Relaxed structures: Pnma SrH2(011) on I-42d CuGaSe2(101)

2 cells of SrH2(011) on 3 of CuGaSe2(101), with [1-11] along [1-3-1]; the film is strained by +1.9% and −2.1% in the plane and −0.1% along its normal. The learned potential PET-MAD placed the film on the substrate, for up to three pairs of terminations. DFT then relaxed up to 6 Å on each side of the interface, with the rest of the substrate held and the rest of the film rigid, and the same atoms of each slab alone.

The interface (30 Cu, 30 Ga, 96 H, 60 Se and 48 Sr atoms), relaxed in r2SCAN+rVV10:
264
Lattice="8.3915 6.1885 0 -8.3915 6.1885 0 0 0 57.6" pbc="T T F"
Se -6.977 5.305 6.681
Se -1.382 5.305 6.681
Se 4.212 5.305 6.681
Se 1.314 2.914 7.692
Se -1.483 9.103 7.692
Se 4.111 9.103 7.692
Ga -5.987 7.027 7.869
Ga -0.393 7.027 7.869
Ga 5.201 7.027 7.869
Ga -2.809 4.657 8.466
Ga 2.785 4.657 8.466
Ga -0.012 10.845 8.466
Se -4.11 6.612 9.245
Se 1.484 6.612 9.245
Se 7.079 6.612 9.245
Cu 0.112 2.336 9.686
Cu -2.685 8.524 9.686
Cu 2.91 8.524 9.686
Se -1.396 4.105 10.383
Se 4.198 4.105 10.383
Se 1.401 10.294 10.383
Cu -5.627 5.978 10.998
Cu -0.032 5.978 10.998
Cu 5.562 5.978 10.998
Se 1.394 1.666 11.617
Se -1.404 7.855 11.617
Se 4.191 7.855 11.617
Ga -2.797 3.527 12.258
Ga 2.797 3.527 12.258
Ga 0 9.715 12.258
Se -4.217 5.39 12.881
Se 1.377 5.39 12.881
Se 6.971 5.39 12.881
Ga 0 1.065 13.505
Ga -2.797 7.253 13.505
Ga 2.797 7.253 13.505
Se -1.399 2.938 14.148
Se -4.196 9.126 14.148
Se 1.399 9.126 14.148
Cu -5.594 4.791 14.753
Cu 0 4.791 14.753
Cu 5.594 4.791 14.753
Se -6.971 6.654 15.377
Se -1.377 6.654 15.377
Se 4.217 6.654 15.377
Cu -2.797 2.329 16
Cu 2.797 2.329 16
Cu 0 8.518 16
Se -4.196 4.183 16.605
Se 1.399 4.183 16.605
Se -1.399 10.371 16.605
Ga -2.797 6.055 17.248
Ga 2.797 6.055 17.248
Ga 0 12.244 17.248
Se -1.42 1.73 17.872
Se -4.217 7.919 17.872
Se 1.377 7.919 17.872
Ga 0 3.593 18.495
Ga -2.797 9.782 18.495
Ga 2.797 9.782 18.495
Se -6.993 5.466 19.139
Se -1.399 5.466 19.139
Se 4.196 5.466 19.139
Cu -5.594 7.32 19.743
Cu 0 7.32 19.743
Cu 5.594 7.32 19.743
Se 1.42 2.994 20.367
Se -1.377 9.183 20.367
Se 4.217 9.183 20.367
Cu -2.797 4.858 20.991
Cu 2.797 4.858 20.991
Cu 0 11.046 20.991
Se -4.196 6.711 21.595
Se 1.399 6.711 21.595
Se 6.993 6.711 21.595
Ga 0 2.396 22.238
Ga -2.797 8.584 22.238
Ga 2.797 8.584 22.238
Se -1.42 4.259 22.862
Se 4.174 4.259 22.862
Se 1.377 10.447 22.862
Ga -5.594 6.122 23.486
Ga 0 6.122 23.486
Ga 5.594 6.122 23.486
Se 1.399 1.806 24.129
Se -1.399 7.995 24.129
Se 4.196 7.995 24.129
Cu -2.797 3.66 24.733
Cu 2.797 3.66 24.733
Cu 0 9.848 24.733
Se -4.174 5.523 25.357
Se 1.42 5.523 25.357
Se 7.014 5.523 25.357
Cu -2.827 7.404 25.949
Cu 0.001 1.21 26.008
Cu 2.823 7.366 26.03
Se 1.37 9.203 26.541
Se -1.422 3.049 26.611
Se -4.217 9.238 26.579
Ga -5.625 4.888 27.191
Ga 0.022 4.887 27.211
Ga 5.573 4.906 27.195
Se -1.456 6.717 27.774
Se -6.962 6.802 27.856
Se 4.292 6.836 27.862
Ga -0.095 8.638 28.389
Ga 2.935 2.414 28.574
Ga -2.666 2.47 28.638
Se -1.397 10.569 29.042
Se -4.384 4.189 29.133
Se 1.422 4.351 29.129
Cu 2.369 6.505 29.086
Cu -2.675 5.826 29.618
Cu -8.129 6.045 29.8
Se -3.987 7.8 30.319
Se -1.084 1.971 30.398
Se 1.063 8.025 30.374
Cu -0.574 4.38 30.654
Cu 2.11 10.191 30.67
Cu -2.751 9.797 30.848
H -2.1 4.982 30.876
H 0.871 11.345 31.004
H 4.539 4.697 31.348
H 0.149 5.037 31.957
H 4.371 7.508 32.041
H -1.77 9.547 32.143
H 2.627 10.264 32.184
H 2.23 2.846 32.342
Sr 2.5 6.03 32.288
Sr -5.935 6.556 32.337
Sr -1.528 6.853 32.278
Sr 6.354 6.139 32.373
Sr -3.699 3.419 33.056
H -3.712 5.978 33.203
H 0.27 0.628 33.324
Sr 0.523 9.592 33.293
Sr 0.157 3.106 33.38
Sr 4.31 3.219 33.447
H 0.523 7.197 33.406
H 4.438 5.528 33.63
H -2.089 1.895 34.229
H 1.912 4.638 34.404
H -2.254 8.043 34.428
H -6.325 4.854 34.482
H -1.35 4.922 34.557
H 2.87 7.89 34.645
H -1.27 11.103 34.661
H -5.554 7.743 34.756
H -3.771 3.888 35.474
H 0.415 8.902 35.583
H 0.359 2.619 35.673
H 4.558 3.912 35.698
Sr -3.601 6.305 35.699
Sr 0.626 6.466 35.706
Sr -7.789 6.412 35.774
Sr 4.774 6.354 35.77
Sr -1.728 9.403 36.641
Sr 2.506 9.558 36.634
Sr -1.742 3.241 36.664
Sr 2.432 3.346 36.69
H -5.678 5.779 36.83
H 2.68 5.788 36.806
H -1.496 6.954 36.781
H 6.871 7.005 36.796
H 0.137 4.674 37.661
H -4.047 8.105 37.659
H 4.345 8.105 37.659
H 0.137 10.863 37.661
H 1.09 1.572 38.123
H -3.1 5 38.121
H 5.291 5 38.121
H 1.09 7.76 38.123
H -1.469 2.663 38.98
H 2.728 3.922 38.974
H -1.469 8.852 38.98
H 2.728 10.11 38.974
Sr -5.396 6.337 39.13
Sr 2.996 6.337 39.13
Sr -1.204 6.437 39.131
Sr 7.188 6.437 39.131
Sr -3.576 3.241 40.039
Sr 0.621 3.341 40.037
Sr -3.576 9.43 40.039
Sr 0.621 9.529 40.037
H -7.506 5.756 40.195
H 0.886 5.756 40.195
H -3.309 7.012 40.19
H 5.082 7.012 40.19
H 2.527 1.916 41.048
H 2.527 8.105 41.048
H -1.68 4.674 41.05
H -1.68 10.863 41.05
H -0.728 1.572 41.512
H -4.918 5 41.51
H 3.474 5 41.51
H -0.728 7.76 41.512
H -3.286 2.663 42.369
H 0.91 3.922 42.363
H -3.286 8.852 42.369
H 0.91 10.11 42.363
Sr -7.214 6.337 42.519
Sr 1.178 6.337 42.519
Sr -3.022 6.437 42.52
Sr 5.37 6.437 42.52
Sr 2.998 3.241 43.428
Sr -1.197 3.341 43.426
Sr 2.998 9.43 43.428
Sr -1.197 9.529 43.426
H -0.932 5.756 43.584
H 7.46 5.756 43.584
H -5.127 7.012 43.579
H 3.265 7.012 43.579
H 0.71 1.916 44.437
H -3.498 4.674 44.439
H 4.894 4.674 44.439
H 0.71 8.105 44.437
H -6.735 5 44.899
H 1.656 5 44.899
H -2.545 7.76 44.901
H 5.846 7.76 44.901
H 3.288 2.663 45.758
H -0.907 3.922 45.752
H 3.288 8.852 45.758
H -0.907 10.11 45.752
Sr -0.64 6.337 45.908
Sr 7.752 6.337 45.908
Sr -4.839 6.437 45.909
Sr 3.552 6.437 45.909
Sr 1.184 3.192 46.833
Sr -3.012 3.394 46.834
Sr 1.184 9.38 46.833
Sr -3.012 9.582 46.834
H -2.761 5.814 46.972
H 5.63 5.814 46.972
H -6.958 6.962 46.97
H 1.434 6.962 46.97
H -1.126 1.95 47.819
H -5.323 4.635 47.821
H 3.069 4.635 47.821
H -1.125 8.139 47.819
H -0.155 4.865 48.23
H -4.354 7.907 48.231
H 4.037 7.907 48.231
H -0.155 11.054 48.23
H 1.481 2.467 49.184
H -2.714 4.117 49.184
H 1.481 8.655 49.184
H -2.714 10.306 49.184
Sr -6.801 6.28 49.323
Sr 1.59 6.28 49.323
Sr -2.606 6.494 49.326
Sr 5.785 6.494 49.326
Sr -0.646 3.176 50.174
Sr 3.549 3.409 50.176
Sr -0.646 9.365 50.174
Sr 3.549 9.597 50.176
H -0.469 0.761 50.386
H -4.667 5.825 50.388
H 3.724 5.825 50.388
H -0.469 6.95 50.386
H -2.857 2.243 50.931
H 1.34 4.341 50.923
H -2.857 8.431 50.931
H 1.34 10.529 50.923

The strained slab of Pnma SrH2(011) alone (96 H and 48 Sr atoms), relaxed in r2SCAN+rVV10:
144
Lattice="8.3915 6.1885 0 -8.3915 6.1885 0 0 0 33.6" pbc="T T F"
H 0.455 5.319 7.175
H -3.739 7.445 7.176
H 4.652 7.441 7.176
H 0.459 11.508 7.176
H 2.273 2.741 7.674
H -1.925 3.836 7.672
H 2.273 8.92 7.672
H -1.922 10.023 7.673
Sr -1.748 6.265 7.928
Sr 6.646 6.263 7.928
Sr -5.942 6.5 7.929
Sr 2.448 6.493 7.929
Sr -3.98 3.173 8.767
Sr 0.214 3.399 8.769
Sr -3.977 9.363 8.77
Sr 0.219 9.586 8.768
H 0.307 1.017 8.892
H -3.89 5.556 8.89
H 4.503 5.557 8.891
H 0.307 7.203 8.893
H -2.233 1.769 9.864
H -6.428 4.803 9.866
H 1.961 4.803 9.868
H -2.234 7.956 9.867
H -1.284 5.033 10.238
H -5.477 7.727 10.239
H 2.914 7.727 10.238
H -1.282 11.221 10.237
H 0.373 2.716 11.103
H -3.824 3.855 11.101
H 4.568 3.857 11.102
H 0.373 8.905 11.103
Sr -3.608 6.276 11.26
Sr 4.784 6.277 11.26
Sr -7.806 6.482 11.261
Sr 0.586 6.482 11.262
Sr -1.751 3.219 12.171
Sr 2.447 3.352 12.169
Sr -1.751 9.407 12.171
Sr 2.447 9.54 12.169
H -5.722 5.767 12.333
H 2.67 5.767 12.333
H -1.528 6.993 12.333
H 6.864 6.994 12.333
H 0.102 4.667 13.178
H -4.082 8.098 13.177
H 4.31 8.098 13.177
H 0.102 10.856 13.178
H 1.055 1.565 13.641
H -3.135 4.993 13.639
H 5.256 4.993 13.639
H 1.055 7.753 13.641
H -1.504 2.656 14.498
H 2.693 3.915 14.492
H -1.504 8.845 14.498
H 2.693 10.103 14.492
Sr -5.431 6.33 14.648
Sr 2.96 6.33 14.648
Sr -1.239 6.43 14.648
Sr 7.152 6.43 14.648
Sr -3.611 3.234 15.556
Sr 0.586 3.334 15.554
Sr -3.611 9.422 15.556
Sr 0.586 9.522 15.554
H -7.541 5.749 15.712
H 0.851 5.749 15.712
H -3.344 7.005 15.708
H 5.047 7.005 15.708
H 2.492 1.909 16.566
H -1.715 4.667 16.567
H 2.492 8.098 16.566
H -1.715 10.856 16.567
H -0.763 1.565 17.03
H -4.953 4.993 17.027
H 3.439 4.993 17.027
H -0.763 7.753 17.03
H -3.321 2.656 17.887
H 0.875 3.915 17.881
H -3.321 8.845 17.887
H 0.875 10.103 17.881
Sr -7.249 6.33 18.037
Sr 1.143 6.33 18.037
Sr -3.057 6.43 18.037
Sr 5.335 6.43 18.037
Sr 2.963 3.234 18.945
Sr -1.232 3.334 18.943
Sr 2.963 9.422 18.945
Sr -1.232 9.522 18.943
H -0.967 5.749 19.101
H 7.425 5.749 19.101
H -5.162 7.005 19.097
H 3.23 7.005 19.097
H 0.675 1.909 19.955
H -3.533 4.667 19.956
H 4.859 4.667 19.956
H 0.675 8.098 19.955
H -6.77 4.993 20.416
H 1.621 4.993 20.416
H -2.58 7.753 20.419
H 5.811 7.753 20.419
H 3.253 2.656 21.276
H -0.942 3.915 21.27
H 3.253 8.845 21.276
H -0.942 10.103 21.27
Sr -0.675 6.33 21.426
Sr 7.717 6.33 21.426
Sr -4.874 6.43 21.426
Sr 3.517 6.43 21.426
Sr 1.149 3.185 22.351
Sr -3.047 3.387 22.351
Sr 1.149 9.373 22.351
Sr -3.047 9.575 22.351
H -2.796 5.807 22.489
H 5.596 5.807 22.489
H -6.993 6.955 22.487
H 1.399 6.955 22.487
H -1.161 1.944 23.336
H -5.358 4.628 23.338
H 3.034 4.628 23.338
H -1.161 8.132 23.336
H -0.19 4.858 23.748
H -4.389 7.9 23.749
H 4.002 7.9 23.749
H -0.19 11.047 23.748
H 1.446 2.46 24.701
H -2.749 4.11 24.701
H 1.446 8.648 24.701
H -2.749 10.299 24.701
Sr -6.836 6.273 24.841
Sr 1.555 6.273 24.841
Sr -2.641 6.487 24.843
Sr 5.75 6.487 24.843
Sr -0.681 3.17 25.691
Sr 3.514 3.402 25.694
Sr -0.681 9.358 25.691
Sr 3.514 9.59 25.694
H -0.504 0.754 25.904
H -4.702 5.818 25.906
H 3.689 5.818 25.906
H -0.504 6.943 25.904
H -2.892 2.236 26.448
H 1.305 4.334 26.44
H -2.892 8.425 26.448
H 1.305 10.522 26.44

The interface (30 Cu, 30 Ga, 96 H, 60 Se and 48 Sr atoms), relaxed in r2SCAN+rVV10:
264
Lattice="8.3915 6.1885 0 -8.3915 6.1885 0 0 0 60.48" pbc="T T F"
Se -1.78 1.667 7.926
Se -4.577 7.855 7.926
Se 1.018 7.855 7.926
Cu -0.081 0.382 8.617
Cu -2.878 6.571 8.617
Cu 2.717 6.571 8.617
Cu -0.322 2.949 9.212
Cu -3.119 9.137 9.212
Cu 2.475 9.137 9.212
Se -6.889 5.226 9.509
Se -1.294 5.226 9.509
Se 4.3 5.226 9.509
Ga -5.51 7.199 10.018
Ga 0.085 7.199 10.018
Ga 5.679 7.199 10.018
Se 1.42 2.841 10.763
Se -1.377 9.029 10.763
Se 4.217 9.029 10.763
Ga -2.793 4.752 11.359
Ga 2.802 4.752 11.359
Ga 0.004 10.941 11.359
Se -4.199 6.607 11.998
Se 1.395 6.607 11.998
Se 6.989 6.607 11.998
Cu -0.005 2.265 12.601
Cu -2.803 8.454 12.601
Cu 2.792 8.454 12.601
Se -1.377 4.126 13.225
Se 4.217 4.126 13.225
Se 1.42 10.314 13.225
Cu -5.594 5.989 13.848
Cu 0 5.989 13.848
Cu 5.594 5.989 13.848
Se 1.399 1.654 14.453
Se -1.399 7.842 14.453
Se 4.196 7.842 14.453
Ga -2.797 3.527 15.096
Ga 2.797 3.527 15.096
Ga 0 9.715 15.096
Se -4.217 5.39 15.72
Se 1.377 5.39 15.72
Se 6.971 5.39 15.72
Ga 0 1.065 16.344
Ga -2.797 7.253 16.344
Ga 2.797 7.253 16.344
Se -1.399 2.938 16.987
Se -4.196 9.126 16.987
Se 1.399 9.126 16.987
Cu -5.594 4.791 17.591
Cu 0 4.791 17.591
Cu 5.594 4.791 17.591
Se -6.971 6.654 18.215
Se -1.377 6.654 18.215
Se 4.217 6.654 18.215
Cu -2.797 2.329 18.839
Cu 2.797 2.329 18.839
Cu 0 8.518 18.839
Se -4.196 4.183 19.443
Se 1.399 4.183 19.443
Se -1.399 10.371 19.443
Ga -2.797 6.055 20.086
Ga 2.797 6.055 20.086
Ga 0 12.244 20.086
Se -1.42 1.73 20.71
Se -4.217 7.919 20.71
Se 1.377 7.919 20.71
Ga 0 3.593 21.334
Ga -2.797 9.782 21.334
Ga 2.797 9.782 21.334
Se -6.993 5.466 21.977
Se -1.399 5.466 21.977
Se 4.196 5.466 21.977
Cu -5.594 7.32 22.581
Cu 0 7.32 22.581
Cu 5.594 7.32 22.581
Se 1.42 2.994 23.205
Se -1.377 9.183 23.205
Se 4.217 9.183 23.205
Cu -2.797 4.858 23.829
Cu 2.797 4.858 23.829
Cu 0 11.046 23.829
Se -4.196 6.711 24.433
Se 1.399 6.711 24.433
Se 6.993 6.711 24.433
Ga 0 2.396 25.076
Ga -2.797 8.584 25.076
Ga 2.797 8.584 25.076
Se -1.42 4.259 25.7
Se 4.174 4.259 25.7
Se 1.377 10.447 25.7
Ga -5.594 6.122 26.324
Ga 0 6.122 26.324
Ga 5.594 6.122 26.324
Se 1.386 1.794 26.973
Se -1.398 7.981 26.961
Se 4.229 8.003 26.963
Cu 2.799 3.632 27.57
Cu -2.821 3.717 27.574
Cu -0.024 9.841 27.634
Se 1.429 5.508 28.177
Se 6.984 5.541 28.201
Se -4.138 5.613 28.201
Cu -0.001 1.191 28.846
Cu 2.96 7.22 28.844
Cu -2.623 7.447 28.978
Se 1.609 9.173 29.234
Se -1.391 3.073 29.39
Se -4.153 9.244 29.395
Ga -5.617 4.991 30.025
Ga 0.072 4.863 30.084
Ga 5.545 4.99 30.114
Ga -0.5 8.821 30.214
Se -7.033 6.813 30.741
Se -1.335 6.688 30.891
Se 4.196 6.834 30.866
Ga 2.877 2.434 31.301
Ga -2.76 2.571 31.299
Se -1.252 10.426 31.716
Se 1.661 4.443 31.8
Se -4.408 4.234 31.917
H -1.883 2.167 32.578
H -4.703 8.186 32.611
H -1.124 5.22 33.489
Sr 0.703 6.636 33.823
H 0.784 9.079 33.763
H 0.916 2.381 33.928
H 4.775 4.211 33.944
H 7.073 5.407 33.908
Sr -7.668 6.296 33.875
Sr -3.188 6.206 33.997
Sr 5.163 6.548 34.09
H -3.341 3.749 34.296
H -5.447 5.837 34.848
H 2.884 6.185 34.794
Sr -1.095 3.382 34.923
Sr 2.752 3.491 34.889
H -1.252 7.266 34.951
Sr -1.525 9.623 34.958
Sr 2.821 9.561 35.014
H -1.177 1.084 35.087
H -3.788 8.158 35.766
H 0.63 4.916 35.858
H 0.49 10.997 35.986
H 4.525 8.101 36.055
H -2.768 5.245 36.411
H 5.547 5.206 36.436
H 1.332 7.936 36.414
H 1.393 1.785 36.493
H -5.339 4.107 37.24
H 3.059 4.076 37.196
H -1.113 2.879 37.265
Sr -5.11 6.511 37.345
H -1.183 9.03 37.261
Sr 3.259 6.484 37.382
Sr -0.898 6.628 37.375
Sr 7.501 6.621 37.397
Sr -3.252 3.408 38.28
Sr 0.96 3.513 38.328
Sr -3.271 9.618 38.324
Sr 0.923 9.711 38.304
H -3.024 7.207 38.428
H -7.195 5.932 38.454
H 1.167 5.928 38.451
H 5.375 7.174 38.456
H 2.836 2.092 39.302
H -1.371 4.85 39.304
H 2.836 8.28 39.302
H -1.371 11.038 39.304
H -0.419 1.747 39.766
H -4.609 5.175 39.764
H 3.783 5.175 39.764
H -0.419 7.936 39.766
H -2.977 2.839 40.623
H 1.22 4.097 40.617
H -2.977 9.027 40.623
H 1.22 10.286 40.617
Sr -6.904 6.512 40.773
Sr 1.487 6.512 40.773
Sr -2.712 6.612 40.773
Sr 5.679 6.612 40.773
Sr 3.307 3.417 41.682
Sr -0.888 3.516 41.68
Sr 3.307 9.605 41.682
Sr -0.888 9.705 41.68
H -0.623 5.931 41.838
H 7.769 5.931 41.838
H -4.818 7.187 41.833
H 3.574 7.187 41.833
H 1.019 2.092 42.691
H -3.189 4.85 42.693
H 5.203 4.85 42.693
H 1.019 8.28 42.691
H -2.236 1.747 43.155
H -6.426 5.175 43.153
H 1.965 5.175 43.153
H -2.236 7.936 43.155
H 3.597 2.839 44.012
H -0.598 4.097 44.006
H 3.597 9.027 44.012
H -0.598 10.286 44.006
Sr -0.33 0.324 44.162
Sr -0.33 6.512 44.162
Sr -4.53 6.612 44.162
Sr 3.862 6.612 44.162
Sr 1.49 3.417 45.071
Sr -2.705 3.516 45.069
Sr 1.49 9.605 45.071
Sr -2.705 9.705 45.069
H -2.44 5.931 45.227
H 5.951 5.931 45.227
H -6.635 7.187 45.222
H 1.756 7.187 45.222
H -0.799 2.092 46.08
H -5.006 4.85 46.082
H 3.385 4.85 46.082
H -0.799 8.28 46.08
H 0.148 5.175 46.542
H -4.054 7.936 46.544
H 4.338 7.936 46.544
H 0.148 11.364 46.542
H 1.779 2.839 47.401
H -2.416 4.097 47.395
H 1.779 9.027 47.401
H -2.416 10.286 47.395
Sr -2.148 6.512 47.551
Sr 6.243 6.512 47.551
Sr -6.347 6.612 47.551
Sr 2.044 6.612 47.551
Sr -0.324 3.368 48.476
Sr -4.52 3.569 48.476
Sr 3.871 3.569 48.476
Sr -0.324 9.556 48.476
H -0.075 0.949 48.612
H -4.269 5.989 48.614
H 4.122 5.989 48.614
H -0.075 7.138 48.612
H -2.634 2.126 49.462
H 1.56 4.811 49.463
H -2.634 8.315 49.462
H 1.56 10.999 49.463
H 2.529 1.894 49.874
H -1.663 5.041 49.873
H 6.728 5.041 49.873
H 2.529 8.082 49.874
H -0.027 2.642 50.827
H -4.222 4.293 50.827
H 4.169 4.293 50.827
H -0.027 8.831 50.827
Sr 0.082 0.267 50.966
Sr 0.082 6.455 50.966
Sr -4.115 6.67 50.968
Sr 4.277 6.67 50.968
Sr -2.155 3.352 51.816
Sr 2.04 3.584 51.819
Sr -2.155 9.54 51.816
Sr 2.04 9.773 51.819
H -6.176 6 52.031
H 2.216 6 52.031
H -1.977 7.125 52.029
H 6.414 7.125 52.029
H -0.169 4.516 52.565
H -4.365 8.607 52.573
H 4.026 8.607 52.573
H -0.169 10.705 52.565
